Relaxed surfaces of Y2S3 (Fddd)

Miller indices refer to the conventional cell with roughly a = 11.1 Å, b = 7.9 Å, c = 23.5 Å. A slab's termination, or an adsorbate's site, needn't be the most stable one. Unless it was free, the lattice is the bulk crystal's, which may come from another functional.

A (013) slab (48 S and 32 Y atoms), relaxed in r2SCAN:
80
Lattice="11.1017 0 0 0 16.7875 0 0 0 23.9711" pbc="T T F"
S 6.783 6.975 7.427
S 9.87 15.369 7.427
S 4.209 4.345 7.488
S 1.341 12.738 7.488
S 7.008 1.624 7.842
S 9.749 4.011 7.815
S 9.645 10.018 7.842
S 6.904 12.405 7.815
Y 9.617 1.239 7.922
S 1.269 1.365 7.889
Y 1.54 4.132 7.873
S 1.521 6.753 7.854
Y 4.168 6.967 7.925
Y 7.036 9.633 7.922
S 4.282 9.759 7.889
Y 4.011 12.526 7.873
S 4.03 15.147 7.854
Y 1.383 15.361 7.925
Y 6.873 4.298 7.964
Y 9.779 12.692 7.964
Y 6.871 1.306 10.483
S 9.695 1.446 10.549
S 1.338 4.144 10.504
Y 1.396 6.948 10.521
Y 9.782 9.7 10.483
S 6.958 9.839 10.549
S 4.213 12.538 10.504
Y 4.155 15.342 10.521
S 7 4.076 10.623
Y 9.711 4.205 10.565
S 4.137 7.085 10.601
S 9.653 12.47 10.623
Y 6.942 12.598 10.565
S 1.414 15.478 10.601
S 4.119 1.284 10.681
Y 1.377 1.418 10.652
S 9.8 6.945 10.724
S 1.432 9.678 10.681
Y 4.174 9.812 10.652
S 6.853 15.339 10.724
S 6.853 1.348 13.247
S 9.8 9.742 13.247
S 9.653 4.217 13.348
Y 4.174 6.875 13.32
S 1.432 7.009 13.29
S 7 12.611 13.348
Y 1.377 15.269 13.32
S 4.119 15.403 13.29
S 1.414 1.209 13.371
Y 6.942 4.089 13.406
S 6.958 6.848 13.422
S 4.137 9.603 13.371
Y 9.711 12.483 13.406
S 9.695 15.242 13.422
Y 4.155 1.345 13.45
S 4.213 4.149 13.467
Y 9.782 6.987 13.488
Y 1.396 9.739 13.45
S 1.338 12.543 13.467
Y 6.871 15.381 13.488
Y 1.383 1.327 16.046
Y 9.779 3.995 16.008
Y 7.036 7.054 16.049
Y 4.168 9.72 16.046
Y 6.873 12.389 16.008
Y 9.617 15.448 16.049
S 4.03 1.54 16.117
Y 4.011 4.161 16.098
S 9.645 6.67 16.129
S 4.282 6.929 16.082
S 1.521 9.934 16.117
Y 1.54 12.555 16.098
S 7.008 15.063 16.129
S 1.269 15.322 16.082
S 6.904 4.283 16.156
S 9.749 12.676 16.156
S 9.87 1.318 16.544
S 1.341 3.949 16.484
S 6.783 9.712 16.544
S 4.209 12.343 16.484

A (100) slab (24 S and 16 Y atoms), relaxed in r2SCAN:
40
Lattice="7.9608 0 0 -3.9804 11.7995 0 0 0 23.7602" pbc="T T F"
S 5.179 7.041 7.385
S -3.189 10.658 7.385
Y 7.01 0.957 7.749
S 0.793 2.948 7.711
S 5.178 2.951 7.711
Y -1.039 4.943 7.749
S 0.855 7.039 7.77
S 1.135 10.66 7.77
Y 3.102 8.674 7.923
Y -1.111 9.026 7.923
S 6.884 1.049 10.394
Y 1.012 2.855 10.364
Y 4.958 3.044 10.364
S -0.914 4.851 10.394
S 3.087 1.052 10.549
S 2.883 4.848 10.549
Y 0.966 6.838 10.504
Y 1.024 10.861 10.504
S 2.872 8.826 10.56
S -0.882 8.873 10.56
S 4.862 2.927 13.2
S 1.108 2.973 13.2
S 1.097 6.952 13.211
S 0.893 10.747 13.211
Y 2.957 0.939 13.257
Y 3.014 4.961 13.257
S 4.894 6.948 13.366
Y -0.978 8.755 13.396
Y 2.968 8.944 13.396
S -2.904 10.751 13.366
Y 5.092 2.774 15.838
Y 0.879 3.126 15.838
S 2.845 1.139 15.99
S 3.126 4.76 15.99
Y 5.02 6.857 16.011
S -1.197 8.848 16.049
S 3.188 8.851 16.049
Y -3.029 10.843 16.011
S 7.169 1.141 16.375
S -1.199 4.758 16.375

A (001) slab (12 S and 8 Y atoms), relaxed in r2SCAN:
20
Lattice="6.8305 0 0 -2.1915 6.4694 0 0 0 25.2035" pbc="T T F"
S 1.592 0.127 7.754
S 4.143 3.107 7.754
Y -0.548 1.617 7.895
Y -1.644 4.852 9.521
Y 2.867 1.617 9.63
S 5.17 0.088 9.675
S 0.565 3.147 9.675
S 4.135 3.26 11.522
S -0.591 6.445 11.522
Y -0.548 1.617 11.738
Y -1.644 4.852 13.466
S 5.231 0.025 13.682
S 0.504 3.21 13.682
S 4.074 3.322 15.529
S -0.531 6.382 15.529
Y 1.772 4.852 15.573
Y -0.548 1.617 15.682
Y -1.644 4.852 17.308
S 0.496 3.362 17.45
S 3.047 6.342 17.45

A (110) slab (48 S and 32 Y atoms), relaxed in r2SCAN:
80
Lattice="6.8305 0 0 0 23.5989 0 0 0 28.1457" pbc="T T F"
S 5.785 4.632 7.583
S 2.37 18.967 7.583
S 4.938 8.684 7.705
S 1.763 10.733 7.712
S 5.178 12.866 7.712
S 1.523 14.915 7.705
Y 6.244 10.731 8.895
Y 2.829 12.868 8.895
Y 5.966 6.744 9.09
Y 2.551 16.855 9.09
Y 2.872 9.021 9.322
Y 6.288 14.578 9.322
Y 6.08 3.014 9.432
Y 2.665 20.584 9.432
S 0.457 8.674 10.539
S 3.873 14.925 10.539
S 4.107 10.841 10.722
S 0.692 12.758 10.722
S 0.395 4.847 10.894
S 4.018 6.962 10.898
S 0.602 16.637 10.898
S 3.811 18.752 10.894
S 0.488 1.076 10.957
S 3.933 2.956 10.971
S 0.517 20.643 10.971
S 3.903 22.523 10.957
Y 5.237 8.997 12.322
Y 1.822 14.602 12.322
Y 5.057 0.944 12.513
Y 5.053 4.991 12.497
Y 1.638 18.608 12.497
Y 1.642 22.655 12.513
Y 1.598 3.069 12.56
Y 5.014 20.53 12.56
S 2.788 1.068 13.979
S 6.116 2.938 14.009
S 6.211 6.982 13.98
S 2.796 16.617 13.98
S 2.701 20.661 14.009
S 6.203 22.531 13.979
S 3.034 8.861 14.137
S 6.449 14.738 14.137
S 2.939 4.818 14.166
S 6.362 10.731 14.167
S 2.947 12.868 14.167
S 6.354 18.781 14.166
Y 4.097 6.808 15.649
Y 0.721 8.73 15.586
Y 4.093 10.856 15.632
Y 0.678 12.743 15.632
Y 4.136 14.869 15.586
Y 0.682 16.79 15.649
Y 3.913 2.803 15.824
Y 0.498 20.796 15.824
S 5.132 4.838 17.248
S 5.217 8.843 17.174
S 1.832 10.723 17.189
S 5.247 12.876 17.189
S 1.802 14.756 17.174
S 1.717 18.761 17.248
S 1.924 6.953 17.251
S 5.339 16.646 17.251
S 5.043 0.959 17.424
S 1.627 22.64 17.424
S 1.862 3.126 17.607
S 5.278 20.473 17.607
Y 3.07 8.785 18.714
Y 6.485 14.814 18.714
Y 6.278 2.779 18.824
Y 2.862 20.82 18.824
Y 3.184 5.056 19.056
Y 6.599 18.543 19.056
Y 2.906 1.068 19.251
Y 6.322 22.531 19.251
S 0.556 1.067 20.434
S 4.212 3.115 20.44
S 0.796 20.484 20.44
S 3.972 22.532 20.434
S 3.365 7.167 20.563
S 6.78 16.432 20.563
